Relaxed surfaces of Ti3W (P4/mmm)

Miller indices refer to the conventional cell with roughly a = 3.2 Å, c = 6.5 Å. A slab's termination, or an adsorbate's site, needn't be the most stable one. Unless it was free, the lattice is the bulk crystal's, which may come from another functional.

A (102) slab (30 Ti and 10 W atoms, net moment 2.8 μB), relaxed in r2SCAN:
40
Lattice="6.3825 0 0 0 9.1752 0 0 0 24.1217" pbc="T T F"
Ti 3.201 0.912 7.417
Ti 6.373 0.912 7.417
Ti 1.596 3.422 7.605
Ti 4.787 3.433 7.621
W 1.596 8.059 7.633
W 4.787 8.053 7.628
Ti 0.002 5.951 7.685
Ti 3.19 5.951 7.685
Ti 1.596 1.278 9.637
Ti 4.787 1.279 9.656
W 1.596 5.911 9.826
W 4.787 5.904 9.818
Ti 0.001 8.105 9.767
Ti 3.191 8.105 9.767
Ti 0.011 3.685 9.859
Ti 3.181 3.685 9.859
Ti 3.192 5.816 11.996
Ti 6.382 5.816 11.996
Ti 3.192 1.435 12.126
Ti 6.382 1.435 12.126
W 1.596 3.625 12.061
W 4.787 3.625 12.061
Ti 1.596 8.213 12.061
Ti 4.787 8.213 12.061
W 1.596 1.34 14.296
W 4.787 1.347 14.304
Ti 0.011 3.566 14.263
Ti 3.181 3.566 14.263
Ti 0.001 8.321 14.354
Ti 3.191 8.321 14.354
Ti 1.596 5.972 14.484
Ti 4.787 5.972 14.465
Ti 0.002 1.3 16.437
Ti 3.19 1.3 16.437
Ti 1.596 3.829 16.517
Ti 4.787 3.818 16.501
W 1.596 8.366 16.489
W 4.787 8.373 16.494
Ti 3.201 6.338 16.704
Ti 6.373 6.338 16.704

A (110) slab (18 Ti and 6 W atoms), relaxed in r2SCAN:
24
Lattice="4.5131 0 0 0 6.5914 0 0 0 26.0228" pbc="T T F"
W 0 0 7.474
Ti 2.257 1.459 7.49
Ti 0 3.296 7.475
Ti 2.257 5.133 7.49
Ti 2.257 3.296 9.505
Ti 0 1.514 9.588
Ti 0 5.078 9.588
W 2.257 0 9.688
W 0 0 11.891
Ti 2.257 1.516 11.907
Ti 0 3.296 11.882
Ti 2.257 5.076 11.907
W 2.257 0 14.132
Ti 0 1.516 14.117
Ti 2.257 3.296 14.14
Ti 0 5.076 14.117
W 0 0 16.335
Ti 2.257 1.515 16.435
Ti 2.257 5.076 16.435
Ti 0 3.296 16.518
W 2.257 0 18.548
Ti 0 1.459 18.532
Ti 2.257 3.296 18.549
Ti 0 5.133 18.532

A (001) slab (12 Ti and 4 W atoms), relaxed in r2SCAN with the first 8 atoms held:
16
Lattice="4.5131 0 0 0 4.5131 0 0 0 26.1231" pbc="T T F"
Ti 0 0 10.362
Ti 2.257 2.257 10.362
Ti 2.257 0 12.162
Ti 0 2.257 12.162
Ti 0 0 13.961
Ti 2.257 2.257 13.961
W 2.257 0 15.457
W 0 2.257 15.457
Ti 0 0 7.418
Ti 2.257 2.257 7.418
W 2.257 0 8.815
W 0 2.257 8.815
Ti 0 0 16.981
Ti 2.257 2.257 16.981
Ti 2.257 0 18.626
Ti 0 2.257 18.626

A (101) slab (48 Ti and 16 W atoms), relaxed in r2SCAN:
64
Lattice="6.3825 0 0 0 14.6467 0 0 0 26.2293" pbc="T T F"
W 1.596 14.252 7.798
W 4.787 14.252 7.798
Ti 0 12.158 8.19
Ti 3.191 12.158 8.19
Ti 0 4.522 8.27
Ti 3.191 4.522 8.27
Ti 1.596 2.226 8.711
Ti 4.787 2.226 8.711
Ti 1.596 9.627 8.882
Ti 4.787 9.627 8.882
Ti 0 7.25 9.539
Ti 3.191 7.25 9.539
Ti 0 0.098 9.703
Ti 3.191 0.098 9.703
W 1.596 5.188 10.172
W 4.787 5.188 10.172
W 1.596 12.58 10.234
W 4.787 12.58 10.234
Ti 0 3.125 10.917
Ti 3.191 3.125 10.917
Ti 0 10.472 10.917
Ti 3.191 10.472 10.917
Ti 1.596 8.228 11.572
Ti 4.787 8.228 11.572
Ti 1.596 0.88 11.855
Ti 4.787 0.88 11.855
Ti 0 5.919 12.276
Ti 3.191 5.919 12.276
Ti 0 13.055 12.368
Ti 3.191 13.055 12.368
W 1.596 3.982 13.127
W 4.787 3.982 13.127
W 1.596 11.035 13.102
W 4.787 11.035 13.102
Ti 0 1.962 13.861
Ti 3.191 1.962 13.861
Ti 0 9.098 13.953
Ti 3.191 9.098 13.953
Ti 1.596 14.136 14.374
Ti 4.787 14.136 14.374
Ti 1.596 6.789 14.657
Ti 4.787 6.789 14.657
Ti 0 4.545 15.313
Ti 3.191 4.545 15.313
Ti 0 11.892 15.313
Ti 3.191 11.892 15.313
W 1.596 2.437 15.995
W 4.787 2.437 15.995
W 1.596 9.829 16.058
W 4.787 9.829 16.058
Ti 0 0.273 16.527
Ti 3.191 0.273 16.527
Ti 0 7.767 16.691
Ti 3.191 7.767 16.691
Ti 1.596 5.389 17.348
Ti 4.787 5.389 17.348
Ti 1.596 12.791 17.519
Ti 4.787 12.791 17.519
Ti 0 2.859 18.039
Ti 3.191 2.859 18.039
Ti 0 10.495 17.959
Ti 3.191 10.495 17.959
W 1.596 0.765 18.432
W 4.787 0.765 18.432

A (203) slab (48 Ti and 16 W atoms), relaxed in r2SCAN with the first 26 atoms held:
64
Lattice="6.3825 0 0 3.1913 16.2925 0 0 0 24.6566" pbc="T T F"
Ti 3.191 11.332 10.364
Ti 6.383 11.332 10.364
Ti 4.787 8.938 10.598
Ti 7.978 8.938 10.598
Ti 3.191 6.544 10.831
Ti 6.383 6.544 10.831
W 1.596 4.396 11.243
W 4.787 4.396 11.243
Ti 3.191 2.248 11.655
Ti 6.383 2.248 11.655
Ti 4.787 16.146 11.889
Ti 7.978 16.146 11.889
Ti 3.191 13.752 12.122
Ti 6.383 13.752 12.122
W 4.787 11.604 12.534
W 7.978 11.604 12.534
Ti 3.191 9.456 12.946
Ti 6.383 9.456 12.946
Ti 1.596 7.062 13.18
Ti 4.787 7.062 13.18
Ti 3.191 4.669 13.413
Ti 6.383 4.669 13.413
W 1.596 2.521 13.825
W 4.787 2.521 13.825
Ti 3.191 0.372 14.237
Ti 6.383 0.372 14.237
Ti 3.191 13.415 7.81
Ti 6.383 13.415 7.81
W 4.787 15.541 7.789
W 7.978 15.541 7.789
Ti 4.787 10.849 8.181
Ti 7.978 10.849 8.181
Ti 3.191 8.355 8.385
Ti 6.383 8.355 8.385
W 1.596 6.316 8.772
W 4.787 6.316 8.772
Ti 3.191 4.188 9.103
Ti 6.383 4.188 9.103
Ti 1.596 1.713 9.286
Ti 4.787 1.713 9.286
Ti 3.191 15.705 9.724
Ti 6.383 15.705 9.724
W 4.787 13.499 9.924
W 7.978 13.499 9.924
Ti 4.787 14.341 14.585
Ti 7.978 14.341 14.585
Ti 3.191 11.93 14.753
Ti 6.383 11.93 14.753
W 4.787 9.759 15.135
W 7.978 9.759 15.135
Ti 3.191 7.632 15.384
Ti 6.383 7.632 15.384
Ti 1.596 5.221 15.59
Ti 4.787 5.221 15.59
Ti 3.191 2.787 15.953
Ti 6.383 2.787 15.953
W 1.596 0.703 16.326
W 4.787 0.703 16.326
Ti 3.191 14.996 16.77
Ti 6.383 14.996 16.77
Ti 4.787 12.462 16.907
Ti 7.978 12.462 16.907
Ti 3.191 10.137 17.11
Ti 6.383 10.137 17.11

A (100) slab (24 Ti and 8 W atoms), relaxed in r2SCAN with the first 16 atoms held:
32
Lattice="6.3825 0 0 0 6.5914 0 0 0 25.9094" pbc="T T F"
W 1.596 0 10.561
W 4.787 0 10.561
Ti 1.596 3.296 10.561
Ti 4.787 3.296 10.561
Ti 0 1.496 12.157
Ti 3.191 1.496 12.157
Ti 0 5.095 12.157
Ti 3.191 5.095 12.157
W 1.596 0 13.753
W 4.787 0 13.753
Ti 1.596 3.296 13.753
Ti 4.787 3.296 13.753
Ti 0 1.496 15.348
Ti 3.191 1.496 15.348
Ti 0 5.095 15.348
Ti 3.191 5.095 15.348
Ti 1.596 3.296 7.416
Ti 4.787 3.296 7.416
W 1.596 0 7.712
W 4.787 0 7.712
Ti 0 1.599 8.961
Ti 3.191 1.599 8.961
Ti 0 4.992 8.961
Ti 3.191 4.992 8.961
Ti 1.596 3.296 16.795
Ti 4.787 3.296 16.795
W 1.596 0 17.023
W 4.787 0 17.023
Ti 0 1.586 18.362
Ti 3.191 1.586 18.362
Ti 0 5.005 18.362
Ti 3.191 5.005 18.362

A (203) slab (48 Ti and 16 W atoms, net moment 3.1 μB), relaxed in r2SCAN with the first 24 atoms held:
64
Lattice="6.3825 0 0 3.1913 16.2925 0 0 0 24.8351" pbc="T T F"
W 4.787 11.604 10.598
W 7.978 11.604 10.598
Ti 3.191 9.456 11.01
Ti 6.383 9.456 11.01
Ti 1.596 7.062 11.243
Ti 4.787 7.062 11.243
Ti 3.191 4.669 11.477
Ti 6.383 4.669 11.477
W 1.596 2.521 11.889
W 4.787 2.521 11.889
Ti 3.191 0.372 12.301
Ti 6.383 0.372 12.301
Ti 4.787 14.271 12.534
Ti 7.978 14.271 12.534
Ti 3.191 11.877 12.768
Ti 6.383 11.877 12.768
W 4.787 9.729 13.18
W 7.978 9.729 13.18
Ti 3.191 7.581 13.592
Ti 6.383 7.581 13.592
Ti 1.596 5.187 13.825
Ti 4.787 5.187 13.825
Ti 3.191 2.793 14.059
Ti 6.383 2.793 14.059
Ti 4.786 1.794 7.544
Ti 1.595 1.835 7.557
Ti 3.22 15.623 7.705
Ti 6.362 15.626 7.709
W 4.792 13.593 8.188
W 7.983 13.587 8.211
Ti 3.2 11.443 8.503
Ti 6.383 11.445 8.503
Ti 4.791 8.898 8.821
Ti 7.98 8.913 8.839
Ti 3.194 6.391 9.038
Ti 6.385 6.39 9.036
W 1.597 4.288 9.306
W 4.788 4.288 9.31
Ti 3.195 2.219 9.726
Ti 6.379 2.221 9.727
Ti 4.787 16.137 9.879
Ti 7.981 16.145 9.882
Ti 3.201 13.827 10.272
Ti 6.381 13.828 10.271
W 1.593 0.631 14.493
W 4.782 0.597 14.455
Ti 3.178 14.714 14.755
Ti 6.37 14.721 14.759
Ti 4.789 12.423 15.046
Ti 7.964 12.432 15.059
Ti 3.193 9.971 15.366
Ti 6.383 9.972 15.367
W 1.596 7.853 15.668
W 4.785 7.851 15.662
Ti 3.164 5.806 16.028
Ti 6.409 5.807 16.026
Ti 1.598 3.294 16.224
Ti 4.791 3.344 16.26
Ti 3.219 0.782 16.557
Ti 6.361 0.773 16.56
W 7.961 14.849 16.82
W 4.765 14.864 16.819
Ti 3.142 12.829 17.21
Ti 6.318 12.835 17.2

A (212) slab (48 Ti and 16 W atoms), relaxed in r2SCAN with the first 24 atoms held:
64
Lattice="9.1752 0 0 0.2954 11.1728 0 0 0 25.3379" pbc="T T F"
Ti 5.881 4.674 11.299
Ti 1.441 10.26 11.299
W 1.11 1.794 11.359
Ti 5.698 1.794 11.359
Ti 1.075 4.5 11.42
Ti 1.258 7.38 11.359
W 5.845 7.38 11.359
Ti 5.81 10.087 11.42
Ti 8.1 2.792 12.609
Ti 3.661 8.378 12.609
Ti 3.295 2.618 12.729
Ti 3.478 5.498 12.669
W 8.065 5.498 12.669
Ti 8.03 8.205 12.729
W 3.625 11.085 12.669
Ti 8.213 11.085 12.669
Ti 1.145 0.91 13.918
Ti 5.881 6.497 13.918
Ti 5.515 0.737 14.039
W 1.11 3.617 13.979
Ti 5.698 3.617 13.979
Ti 1.075 6.323 14.039
Ti 1.258 9.203 13.979
W 5.845 9.203 13.979
Ti 8.551 10.36 7.603
Ti 7.894 4.526 7.694
Ti 8.215 7.424 7.681
W 7.817 1.775 7.776
Ti 1.512 8.507 8.742
Ti 0.93 2.629 8.826
Ti 5.776 2.864 8.802
W 5.839 5.537 8.821
Ti 1.205 5.552 8.825
Ti 6.083 11.138 8.757
Ti 5.841 8.208 8.852
W 1.401 11.14 8.88
Ti 8.251 9.25 9.977
Ti 8.012 0.903 10.099
W 8.016 3.642 10.111
Ti 8.052 6.381 10.089
Ti 3.663 6.597 10.11
W 3.666 9.324 10.059
Ti 3.325 0.805 10.158
Ti 3.456 3.716 10.156
Ti 7.939 1.695 15.182
W 3.379 1.769 15.227
Ti 3.383 4.508 15.239
Ti 8.07 4.606 15.18
Ti 8.027 9.987 15.228
Ti 3.639 10.202 15.249
W 8.025 7.259 15.279
Ti 3.44 7.333 15.361
Ti 5.619 2.546 16.536
Ti 1.29 2.782 16.512
W 1.115 5.444 16.457
Ti 5.85 8.375 16.485
Ti 1.31 11.032 16.513
W 5.852 11.046 16.517
Ti 5.607 5.445 16.581
Ti 1.004 8.077 16.596
Ti 3.502 0.884 17.644
W 3.579 3.635 17.562
Ti 3.14 6.223 17.735
Ti 3.477 9.159 17.657

A (103) slab (36 Ti and 12 W atoms, net moment 2.3 μB), relaxed in r2SCAN with the first 20 atoms held:
48
Lattice="6.3825 0 0 3.1913 11.6234 0 0 0 25.0207" pbc="T T F"
Ti 1.596 4.293 10.412
Ti 4.787 4.293 10.412
Ti 3.191 6.627 10.989
Ti 6.383 6.627 10.989
W 4.787 8.79 11.317
W 7.978 8.79 11.317
Ti 3.191 10.953 11.644
Ti 6.383 10.953 11.644
Ti 1.596 1.664 12.222
Ti 4.787 1.664 12.222
Ti 3.191 3.999 12.799
Ti 6.383 3.999 12.799
W 4.787 6.162 13.126
W 7.978 6.162 13.126
Ti 3.191 8.324 13.454
Ti 6.383 8.324 13.454
Ti 4.787 10.659 14.031
Ti 7.978 10.659 14.031
Ti 3.191 1.37 14.609
Ti 6.383 1.37 14.609
Ti 3.194 0.379 7.515
Ti 6.38 0.379 7.515
W 1.596 2.416 7.879
W 4.787 2.409 7.879
Ti 3.185 4.477 8.116
Ti 6.389 4.477 8.116
Ti 4.787 6.838 8.721
Ti 7.978 6.787 8.723
Ti 3.205 9.26 9.224
Ti 6.369 9.26 9.224
W 4.787 11.457 9.525
W 7.978 11.457 9.524
Ti 3.193 1.993 9.967
Ti 6.381 1.993 9.967
W 1.596 3.522 14.947
W 4.787 3.523 14.946
Ti 3.19 5.728 15.289
Ti 6.384 5.728 15.289
Ti 4.787 8.065 15.753
Ti 7.978 8.067 15.76
Ti 3.192 10.51 16.359
Ti 6.381 10.51 16.359
W 1.596 0.932 16.636
W 4.787 0.931 16.637
Ti 3.191 3.086 17.017
Ti 6.383 3.086 17.017
Ti 1.596 5.468 17.44
Ti 4.787 5.471 17.436

A (104) slab (48 Ti and 16 W atoms, net moment 4.1 μB), relaxed in r2SCAN:
64
Lattice="6.3825 0 0 0 14.3664 0 0 0 26.1835" pbc="T T F"
Ti 3.193 2.441 7.58
Ti 6.381 2.441 7.58
Ti 4.787 11.41 8.137
Ti 1.596 11.491 8.141
W 4.787 4.425 8.197
W 1.596 4.453 8.279
Ti 3.255 6.485 8.527
Ti 6.319 6.485 8.527
Ti 3.196 13.78 8.845
Ti 6.378 13.78 8.845
W 1.596 1.645 9.441
W 4.787 1.633 9.445
Ti 1.596 8.794 9.445
Ti 4.787 8.787 9.53
Ti 3.201 3.764 10.219
Ti 6.373 3.764 10.219
Ti 0.009 11.025 10.318
Ti 3.182 11.025 10.318
Ti 1.596 6.06 10.743
Ti 4.787 6.071 10.81
W 1.596 13.143 10.896
W 4.787 13.14 10.882
Ti 3.194 0.831 11.456
Ti 6.38 0.831 11.456
Ti 0.034 8.275 11.734
Ti 3.158 8.275 11.734
Ti 1.596 3.017 12.446
W 4.787 10.341 12.43
Ti 4.787 3.024 12.464
W 1.596 10.395 12.523
Ti 3.221 12.46 13.026
Ti 6.353 12.46 13.026
Ti 0.029 5.308 13.158
Ti 3.162 5.308 13.158
Ti 1.596 0.377 13.72
Ti 4.787 0.385 13.737
W 4.787 7.373 13.661
W 1.596 7.426 13.754
Ti 3.225 9.493 14.45
Ti 6.349 9.493 14.45
Ti 0.003 2.57 14.728
Ti 3.189 2.57 14.728
W 1.596 4.628 15.302
W 4.787 4.625 15.287
Ti 1.596 11.697 15.374
Ti 4.787 11.708 15.441
Ti 3.201 6.743 15.865
Ti 6.373 6.743 15.865
Ti 0.01 14.004 15.964
Ti 3.182 14.004 15.964
W 1.596 1.768 16.738
W 4.787 1.757 16.743
Ti 1.596 8.981 16.654
Ti 4.787 8.974 16.738
Ti 0.005 3.988 17.339
Ti 3.187 3.988 17.339
Ti 0.064 11.283 17.657
Ti 3.127 11.283 17.657
W 4.787 13.315 17.905
Ti 4.787 6.277 18.042
Ti 1.596 6.358 18.047
W 1.596 13.343 17.987
Ti 0.002 0.96 18.604
Ti 3.19 0.96 18.604

A (210) slab (48 Ti and 16 W atoms), relaxed in r2SCAN:
64
Lattice="6.5914 0 0 0 14.2717 0 0 0 26.1574" pbc="T T F"
Ti 3.296 10.738 7.606
W 0 10.895 7.754
Ti 1.494 1.338 8.237
Ti 5.098 1.338 8.237
Ti 1.474 8.665 8.226
Ti 5.117 8.665 8.226
W 0 6.491 8.849
W 0 13.458 8.772
Ti 3.296 6.481 8.854
Ti 3.296 13.615 8.924
Ti 1.489 4.331 9.53
Ti 5.103 4.331 9.53
Ti 1.583 11.398 9.631
Ti 5.008 11.398 9.631
W 0 2.127 10.157
Ti 3.296 2.128 10.186
Ti 3.296 9.197 10.168
W 0 9.275 10.313
Ti 1.514 0.032 10.907
Ti 5.077 0.032 10.907
Ti 1.504 7.077 10.897
Ti 5.088 7.077 10.897
W 0 5.005 11.64
Ti 3.296 4.95 11.558
W 0 12.159 11.699
Ti 3.296 12.208 11.654
Ti 1.503 2.874 12.326
Ti 5.089 2.874 12.326
Ti 1.522 10.003 12.41
Ti 5.07 10.003 12.41
Ti 3.296 0.787 13.004
W 0 0.726 13.103
W 0 7.837 13.054
Ti 3.296 7.776 13.153
Ti 1.522 12.831 13.747
Ti 5.07 12.831 13.747
Ti 1.503 5.689 13.831
Ti 5.089 5.689 13.831
W 0 3.558 14.517
Ti 3.296 10.626 14.502
W 0 10.675 14.457
Ti 3.296 3.613 14.6
Ti 1.504 1.486 15.26
Ti 5.088 1.486 15.26
Ti 1.514 8.531 15.251
Ti 5.077 8.531 15.251
W 0 13.559 15.843
W 0 6.436 16
Ti 3.296 6.435 15.971
Ti 3.296 13.637 15.989
Ti 1.583 11.436 16.526
Ti 5.008 11.436 16.526
Ti 1.489 4.232 16.627
Ti 5.103 4.232 16.627
Ti 3.296 9.22 17.234
W 0 2.072 17.308
Ti 3.296 2.081 17.303
W 0 9.376 17.385
Ti 1.494 7.225 17.92
Ti 5.098 7.225 17.92
Ti 1.474 14.17 17.93
Ti 5.117 14.17 17.93
W 0 11.939 18.402
Ti 3.296 12.097 18.55
